Relaxed surfaces of Cs2AgAsCl6 (Fm-3m)

Miller indices refer to the conventional cell with roughly a = 10.3 Å. A slab's termination, or an adsorbate's site, needn't be the most stable one. Unless it was free, the lattice is the bulk crystal's, which may come from another functional.

A (111) slab (6 Ag, 6 As, 36 Cl and 12 Cs atoms), relaxed in r2SCAN+rVV10 with the first 38 atoms held:
60
Lattice="7.3142 0 0 0 12.6686 0 0 0 34.2961" pbc="T T F"
Cl 3.657 0.069 12.621
Cl 1.888 3.133 12.621
Cl 5.426 3.133 12.621
Cl 0 6.403 12.621
Cl 1.769 9.467 12.621
Cl 5.545 9.467 12.621
Cs 0 0 12.669
Cs 3.657 6.334 12.669
Ag 0 4.223 14.162
Ag 3.657 10.557 14.162
Cl 0 2.043 15.704
Cs 3.657 2.111 15.655
Cl 1.888 5.313 15.704
Cl 5.426 5.313 15.704
Cs 0 8.446 15.655
Cl 3.657 8.377 15.704
Cl 1.769 11.647 15.704
Cl 5.545 11.647 15.704
As 0 0 17.148
As 3.657 6.334 17.148
Cl 1.769 1.021 18.593
Cl 5.545 1.021 18.593
Cs 0 4.223 18.641
Cl 3.657 4.291 18.593
Cl 1.888 7.356 18.593
Cl 5.426 7.356 18.593
Cl 0 10.626 18.593
Cs 3.657 10.557 18.641
Ag 3.657 2.111 20.134
Ag 0 8.446 20.134
Cs 0 0 21.627
Cs 3.657 6.334 21.627
Cl 1.769 3.201 21.676
Cl 5.545 3.201 21.676
Cl 0 6.266 21.676
Cl 1.888 9.536 21.676
Cl 5.426 9.536 21.676
Cl 3.657 12.6 21.676
Cl 0 9.991 8.99
Ag 0 12.348 9.257
Cl 1.928 1.217 9.532
Cl 5.387 1.217 9.532
Cs 0 4.18 9.765
Cl 3.657 4.178 9.839
Cl 1.74 7.212 9.825
Cl 5.575 7.212 9.825
Cs 3.657 10.436 9.881
As 0 8.229 11.038
As 3.657 2.228 11.133
As 3.657 10.441 23.163
As 0 4.439 23.258
Cs 3.657 2.233 24.416
Cl 1.74 5.457 24.471
Cl 5.575 5.457 24.471
Cs 0 8.488 24.531
Cl 3.657 8.491 24.457
Cl 1.928 11.452 24.764
Cl 5.387 11.452 24.764
Ag 0 0.321 25.039
Cl 0 2.678 25.306

A (111) slab (3 Ag, 3 As, 18 Cl and 6 Cs atoms), relaxed in r2SCAN+rVV10 with the first 15 atoms held:
30
Lattice="7.3142 0 0 -3.6571 6.3343 0 0 0 32.8031" pbc="T T F"
Ag 0 0 12.669
Cl 1.888 1.09 14.211
Cl 5.426 1.09 14.211
Cs 0 4.223 14.162
Cl 3.657 4.154 14.211
As 3.657 2.111 15.655
Cs 0 0 17.148
Cl 3.657 0.069 17.1
Cl 1.888 3.133 17.1
Cl 5.426 3.133 17.1
Ag 0 4.223 18.641
Cs 3.657 2.111 20.134
Cl 0 2.043 20.183
Cl -1.888 5.313 20.183
Cl 1.888 5.313 20.183
Cl -1.708 3.237 8.258
Cl 1.708 3.237 8.258
Cl 0 6.195 8.258
Cs 0 0 8.439
As 0 4.223 9.519
Cs 3.657 2.111 11.109
Cl 0 2.151 11.222
Cl -1.794 5.259 11.222
Cl 1.794 5.259 11.222
As 0 0 21.538
Cs 0 4.223 22.959
Cl 1.687 0.974 23.224
Cl 5.627 0.974 23.224
Cl 3.657 4.386 23.224
Ag 3.657 2.111 24.121

A (331) slab (5 Ag, 5 As, 30 Cl and 10 Cs atoms), relaxed in r2SCAN+rVV10 with the first 19 atoms held:
50
Lattice="7.3142 0 0 3.6571 15.941 0 0 0 29.3162" pbc="T T F"
Cs 3.657 4.195 12.878
Cl 7.314 4.277 12.859
Cl 5.426 12.179 12.936
Cl 9.202 12.179 12.936
Ag 7.314 1.678 13.472
Cl 1.769 7.118 14.007
Cl 5.545 7.118 14.007
Cl 3.657 15.02 14.084
Cs 7.314 15.102 14.065
As 3.657 12.585 14.658
Cl 3.657 10.15 15.232
Cl 1.888 2.111 15.309
Cl 5.426 2.111 15.309
Cs 7.314 10.068 15.251
Ag 3.657 7.551 15.845
Cs 7.314 5.034 16.438
Cl 5.426 12.991 16.38
Cl 9.202 12.991 16.38
Cl 3.657 4.952 16.457
Cl 1.942 0.488 8.121
Cl 5.369 0.488 8.121
Cl 3.655 3.113 9.288
Cs 7.313 3.177 9.47
As 3.655 0.848 9.593
Cl 7.317 13.912 10.227
Cl 1.719 6.151 10.559
Cl 5.596 6.154 10.559
Cs 3.659 14.458 10.568
Ag 7.315 11.643 11.033
Cl 7.313 9.245 11.44
Cl 1.865 1.248 11.732
Cl 5.449 1.246 11.733
Cs 3.656 9.06 11.832
As 7.315 6.582 12.098
As 3.657 2.634 16.962
Cs 7.315 0.079 17.485
Cl 5.517 7.862 17.785
Cl 9.114 7.86 17.786
Cl 7.314 15.92 17.861
Ag 7.314 13.458 18.125
Cs 3.657 10.705 18.581
Cl 1.886 2.994 18.819
Cl 5.428 2.992 18.819
Cl 7.313 11.007 18.79
Ag 7.313 4.343 19.752
As 7.316 8.707 19.792
Cs 3.66 6.142 20.042
Cl 7.317 6.372 21.009
Cl 5.598 9.267 21.192
Cl 9.033 9.269 21.192

A (311) slab (8 Ag, 8 As, 48 Cl and 16 Cs atoms), relaxed in r2SCAN+rVV10 with the first 22 atoms held:
80
Lattice="12.6686 0 0 4.2229 14.0057 0 0 0 28.8552" pbc="T T F"
As 10.557 0.637 12.868
As 12.669 7.639 12.868
Cs 6.334 1.91 13.648
Cl 12.6 1.869 13.623
Cl 13.69 5.484 13.623
Cs 8.446 8.913 13.648
Cl 14.711 8.871 13.623
Cl 15.801 12.486 13.623
Cl 7.356 5.422 13.724
Cl 9.467 12.424 13.724
Ag 2.111 3.183 14.428
Ag 4.223 10.186 14.428
Cl 9.536 0.945 15.131
Cl 11.647 7.947 15.131
Cl 3.201 0.883 15.233
Cl 4.291 4.498 15.233
Cs 10.557 4.456 15.207
Cl 5.313 7.885 15.233
Cl 6.403 11.501 15.233
Cs 12.669 11.459 15.207
As 6.334 5.73 15.987
As 8.446 12.732 15.987
Cl 1.838 1.926 8.557
Cl 4.762 11.447 8.642
Ag 5.393 13.698 8.749
Cl 11.81 11.712 8.934
Cl 9.478 4.784 9.07
Cs 8.281 1.215 9.21
Cl 3.219 4.875 9.175
Cl 4.207 8.209 9.189
Cs 10.433 8.416 9.215
As 4.069 2.844 9.751
As 6.066 9.395 9.771
Cl 5.103 0.468 10.539
Cs 12.448 3.916 10.54
Cl 11.557 0.349 10.571
Cl 6.063 3.807 10.567
Cl 13.58 7.358 10.636
Cl 7.175 7.466 10.562
Cl 8.232 10.785 10.553
Cs 14.601 10.851 10.575
Ag 10.465 12.132 11.049
Ag 8.411 5.098 11.299
Cl 3.046 2.857 11.786
Cl 5.225 9.921 11.822
Cl 9.511 2.751 12.183
Cs 4.166 6.385 12.193
Cl 10.611 6.46 12.206
Cl 11.632 9.777 12.209
Cs 6.415 13.336 12.164
Cl 12.75 13.428 12.187
Cl 7.371 3.592 16.646
Cl 8.392 6.909 16.649
Cs 12.587 0.033 16.691
Cs 2.168 6.984 16.662
Cl 9.492 10.618 16.672
Cl 10.476 13.947 16.668
Cl 1.11 3.448 17.033
Cl 3.289 10.512 17.069
Ag 10.592 8.271 17.556
Ag 8.538 1.237 17.806
Cl 5.423 6.011 18.219
Cs 4.402 2.519 18.28
Cl 10.771 2.584 18.302
Cl 11.828 5.903 18.293
Cs 6.555 9.453 18.315
Cl 12.94 9.562 18.288
Cl 13.9 12.901 18.316
Cl 7.446 13.02 18.285
As 12.937 3.974 19.084
As 14.934 10.525 19.104
Cs 8.57 4.953 19.64
Cs 10.721 12.154 19.645
Cl 2.127 5.16 19.666
Cl 3.116 8.494 19.68
Cl 9.525 8.585 19.786
Cl 7.193 1.657 19.921
Ag 5.164 13.677 20.106
Cl 1.572 1.922 20.213
Cl 4.497 11.444 20.298

A (110) slab (3 Ag, 3 As, 18 Cl and 6 Cs atoms), relaxed in r2SCAN+rVV10:
30
Lattice="7.3142 0 0 0 10.3439 0 0 0 27.2326" pbc="T T F"
Cl 1.946 0 8.118
Cl 5.368 0 8.118
As 3.657 0 9.644
Cl 3.657 2.629 9.766
Cl 3.657 7.714 9.766
Cs 0 2.393 10.106
Ag 3.657 5.172 10.059
Cs 0 7.951 10.106
Cl 1.862 0 11.715
Cl 5.452 0 11.715
Cl 1.733 5.172 11.817
Cl 5.581 5.172 11.817
Ag 0 0 13.616
Cs 3.657 2.44 13.616
Cl 0 2.7 13.616
As 0 5.172 13.616
Cl 0 7.644 13.616
Cs 3.657 7.904 13.616
Cl 1.733 5.172 15.415
Cl 5.581 5.172 15.415
Cl 1.862 0 15.518
Cl 5.452 0 15.518
Cs 0 2.393 17.127
Cs 0 7.951 17.127
Ag 3.657 5.172 17.174
Cl 3.657 2.629 17.466
Cl 3.657 7.714 17.466
As 3.657 0 17.588
Cl 1.946 0 19.115
Cl 5.368 0 19.115

A (210) slab (5 Ag, 5 As, 30 Cl and 10 Cs atoms), relaxed in r2SCAN+rVV10 with the first 14 atoms held:
50
Lattice="10.3439 0 0 -5.1719 11.5648 0 0 0 27.9448" pbc="T T F"
Cl 5.172 2.238 12.778
Cs -2.586 8.095 12.816
Cs 2.586 8.095 12.816
Cl 0 2.388 12.853
Cl 0 10.446 13.897
As 0 4.626 13.972
Cl 2.502 4.626 13.972
Ag 5.172 4.626 13.972
Cl 7.842 4.626 13.972
Cl 5.172 10.371 14.047
Cs 2.586 1.156 15.129
Cs 7.758 1.156 15.129
Cl 0 6.864 15.091
Cl 5.172 7.014 15.166
Cl 5.55 4.518 8.202
Cl 2.632 6.375 8.457
Cs 2.727 10.427 8.496
Cl -0.181 1.243 9.239
As 5.416 6.552 9.234
Cl 5.25 1.095 9.464
Cl -2.686 6.711 9.518
Ag 0.874 7.246 9.785
Cs 2.454 3.193 10.257
Cl -0.209 9.32 10.435
Cl 5.057 8.942 10.506
Cs 7.828 3.26 10.609
Cl 4.976 5.639 11.274
Ag 5.195 11.459 11.431
As 5.125 0.011 11.632
Cl 2.684 0.027 11.712
Cl 0.009 5.672 11.688
Cl 2.493 11.475 11.749
Cl -2.684 9.225 16.233
Cl 2.679 9.341 16.196
Cl -0.009 3.579 16.257
As 5.219 9.241 16.313
Ag -0.023 9.357 16.514
Cl 5.367 3.613 16.67
Cs 2.516 5.992 17.336
Cl 5.287 0.31 17.439
Cl -4.963 11.497 17.51
Cs -2.454 6.059 17.688
Ag -0.874 2.005 18.159
Cl 2.686 2.541 18.427
Cl 5.094 8.157 18.48
As 4.928 2.7 18.711
Cl 0.181 8.009 18.705
Cs 2.445 10.39 19.449
Cl 7.712 2.877 19.488
Cl 4.794 4.733 19.743

A (221) slab (6 Ag, 6 As, 36 Cl and 12 Cs atoms), relaxed in r2SCAN+rVV10 with the first 24 atoms held:
60
Lattice="7.3142 0 0 0 21.9427 0 0 0 28.3919" pbc="T T F"
Cs 3.657 4.876 12.444
Cl 0 4.955 12.416
Cs 0 15.847 12.444
Cl 3.657 15.768 12.472
Ag 0 2.438 13.306
Cl 1.769 7.904 13.25
Cl 5.545 7.904 13.25
As 3.657 13.409 13.306
Cl 1.769 18.915 13.362
Cl 5.545 18.915 13.362
Cl 3.657 11.05 14.14
Cs 3.657 0 14.168
Cs 0 10.971 14.168
Cl 0 21.864 14.196
Ag 3.657 8.533 15.03
Cl 1.888 13.999 14.974
Cl 5.426 13.999 14.974
As 0 19.505 15.03
Cl 1.888 3.067 15.086
Cl 5.426 3.067 15.086
Cl 3.657 6.016 15.92
Cs 0 6.095 15.892
Cl 0 17.146 15.864
Cs 3.657 17.067 15.892
Cl 1.938 0.725 8.108
Cl 5.376 0.725 8.108
Cl 3.657 3.398 9.101
Cs 0 3.606 9.276
As 3.657 1.182 9.554
Cl 1.731 6.744 9.842
Cl 5.583 6.744 9.842
Cl 3.657 20.107 10.342
Cl 0 9.644 10.646
Cs 0 20.924 10.649
Cs 3.657 9.653 10.86
As 0 7.386 11.32
Cl 1.874 1.691 11.647
Cl 5.44 1.691 11.647
Ag 3.657 18.052 11.555
Cl 1.94 12.855 11.755
Cl 5.374 12.855 11.755
Ag 0 14.658 16.564
As 3.657 3.838 16.691
Cl 1.737 19.954 16.85
Cl 5.578 19.954 16.85
Cl 1.801 9.055 16.966
Cl 5.513 9.055 16.966
Cs 3.657 11.949 17.401
Cs 0 1.405 17.585
Cl 0 12.304 17.613
Ag 3.657 21.335 17.581
Cl 3.657 1.594 18.419
Cl 1.872 4.479 18.463
Cl 5.442 4.479 18.463
As 0 10.154 18.864
Ag 0 5.926 19.273
Cs 3.657 7.664 19.426
Cl 1.721 10.892 20.18
Cl 5.593 10.892 20.18
Cl 0 8.015 20.412

A (100) slab (3 Ag, 3 As, 18 Cl and 6 Cs atoms), relaxed in r2SCAN+rVV10 with the first 10 atoms held:
30
Lattice="7.3142 0 0 0 7.3142 0 0 0 29.3938" pbc="T T F"
Cs 3.657 0 13.446
Cs 0 3.657 13.446
Cl 3.657 3.657 13.362
Cl 0 0 13.53
As 0 0 16.032
Cl 1.769 1.769 16.032
Cl 5.545 1.769 16.032
Ag 3.657 3.657 16.032
Cl 1.769 5.545 16.032
Cl 5.545 5.545 16.032
Cl 0 0 8.108
Cl 3.657 3.657 8.335
Cs 3.657 0 8.511
Cs 0 3.657 8.511
Ag 0 0 10.702
Cl 1.891 1.891 10.906
Cl 5.423 1.891 10.906
As 3.657 3.657 10.871
Cl 1.891 5.423 10.906
Cl 5.423 5.423 10.906
Cl 0 0 18.474
Cs 3.657 0 18.697
Cs 0 3.657 18.697
Cl 3.657 3.657 18.844
Cl 1.892 1.892 21.132
Cl 5.423 1.892 21.132
As 3.657 3.657 21.133
Cl 1.892 5.423 21.132
Cl 5.423 5.423 21.132
Ag 0 0 21.158
